Relaxed structures: P63/mmc Ti(10-11) on Fm-3m Be2C(111)

2 cells of Ti(10-11) on 4 of Be2C(111), with [1-210] along [10-1]; the film is strained by +4.4% and +0.2% in the plane and −2.5% along its normal. The learned potential PET-MAD placed the film on the substrate, for up to three pairs of terminations. DFT then relaxed up to 6 Å on each side of the interface, with the rest of the substrate held and the rest of the film rigid, and the same atoms of each slab alone.

The interface (Be64C32Ti24), relaxed in r2SCAN+rVV10:
120
Lattice="3.0583 0 0 0 10.5942 0 0 0 44.8" pbc="T T F"
Be 1.53 0.885 6.779
Be 0 3.534 6.779
Be 1.53 6.182 6.779
Be 0 8.831 6.779
C 0.001 1.767 7.252
C 1.531 4.415 7.252
C 0.001 7.064 7.252
C 1.531 9.712 7.252
Be 0.001 0.002 7.874
Be 1.53 2.65 7.874
Be 0.001 5.299 7.874
Be 1.53 7.947 7.874
Be 0.001 1.767 9.128
Be 1.53 4.415 9.128
Be 0.001 7.064 9.128
Be 1.53 9.712 9.128
C 0 0 9.765
C 1.529 2.649 9.765
C 0 5.298 9.765
C 1.529 7.946 9.765
Be 1.53 0.883 10.374
Be 0 3.532 10.374
Be 1.53 6.181 10.374
Be 0 8.829 10.374
Be 0 0 11.616
Be 1.529 2.649 11.616
Be 0 5.297 11.616
Be 1.529 7.946 11.616
C 1.529 0.883 12.24
C 0 3.531 12.24
C 1.529 6.18 12.24
C 0 8.829 12.24
Be 0 1.766 12.864
Be 1.529 4.414 12.864
Be 0 7.063 12.864
Be 1.529 9.711 12.864
Be 1.529 0.883 14.113
Be 0 3.531 14.113
Be 1.529 6.18 14.113
Be 0 8.829 14.113
C 0 1.766 14.737
C 1.529 4.414 14.737
C 0 7.063 14.737
C 1.529 9.711 14.737
Be 0 0 15.361
Be 1.529 2.649 15.361
Be 0 5.297 15.361
Be 1.529 7.946 15.361
Be 0 1.766 16.61
Be 1.529 4.414 16.61
Be 0 7.063 16.61
Be 1.529 9.711 16.61
C 0 0 17.234
C 1.529 2.649 17.234
C 0 5.297 17.234
C 1.529 7.946 17.234
Be 1.529 0.883 17.858
Be 0 3.531 17.858
Be 1.529 6.18 17.858
Be 0 8.829 17.858
Be 0 0 19.107
Be 1.529 2.649 19.107
Be 0 5.297 19.107
Be 1.529 7.946 19.107
C 1.529 0.883 19.731
C 0 3.531 19.731
C 1.529 6.18 19.731
C 0 8.829 19.731
Be 0 1.766 20.356
Be 1.529 4.414 20.356
Be 0 7.063 20.356
Be 1.529 9.711 20.356
Be 1.524 0.883 21.601
Be 3.053 3.53 21.601
Be 1.534 6.18 21.601
Be 0.004 8.827 21.601
C 3.05 1.766 22.227
C 1.534 4.414 22.223
C 0.007 7.063 22.227
C 1.524 9.711 22.223
Be 3.045 0.001 22.841
Be 1.515 2.646 22.846
Be 0.012 5.298 22.841
Be 1.542 7.943 22.846
Be 3.025 1.768 24.12
Be 1.532 4.409 24.095
Be 0.032 7.066 24.12
Be 1.524 9.706 24.095
C 1.513 2.651 24.747
C 0.042 5.292 24.736
C 1.544 7.948 24.747
C 3.014 10.59 24.736
Be 1.463 0.862 25.255
Be 3.051 3.558 25.281
Be 1.593 6.159 25.255
Be 0.006 8.855 25.281
Ti 1.528 2.57 27.032
Ti 1.528 7.865 27.032
Ti 2.825 0.043 27.119
Ti 0.229 5.339 27.119
Ti 2.053 4.146 29.196
Ti 0.997 9.442 29.195
Ti 0.596 1.694 29.485
Ti 2.458 6.992 29.486
Ti 2.315 0.088 31.303
Ti 0.737 5.384 31.302
Ti 2.296 2.956 31.726
Ti 0.767 8.253 31.726
Ti 0.765 1.28 33.452
Ti 2.294 6.577 33.452
Ti 0.772 4.173 33.895
Ti 2.301 9.47 33.895
Ti 2.295 2.501 35.602
Ti 0.766 7.798 35.602
Ti 0.785 0.14 36.089
Ti 2.314 5.437 36.089
Ti 0.77 3.632 37.624
Ti 2.299 8.929 37.624
Ti 2.313 1.246 38.08
Ti 0.784 6.543 38.08

The strained slab of P63/mmc Ti(10-11) alone (Ti24), relaxed in r2SCAN+rVV10:
24
Lattice="3.0583 0 0 0 10.5942 0 0 0 24" pbc="T T F"
Ti 0.769 2.876 6.432
Ti 2.299 8.173 6.432
Ti 2.302 0.554 6.922
Ti 0.773 5.851 6.922
Ti 2.298 4.029 8.487
Ti 0.769 9.326 8.487
Ti 0.774 1.686 8.968
Ti 2.303 6.983 8.968
Ti 2.301 0.012 10.676
Ti 0.772 5.31 10.676
Ti 2.304 2.917 11.136
Ti 0.775 8.214 11.136
Ti 0.773 1.24 12.862
Ti 2.302 6.537 12.862
Ti 0.78 4.133 13.304
Ti 2.309 9.43 13.304
Ti 2.303 2.461 15.012
Ti 0.774 7.758 15.012
Ti 0.793 0.1 15.499
Ti 2.322 5.397 15.499
Ti 0.778 3.592 17.034
Ti 2.307 8.889 17.034
Ti 2.321 1.206 17.489
Ti 0.791 6.503 17.489
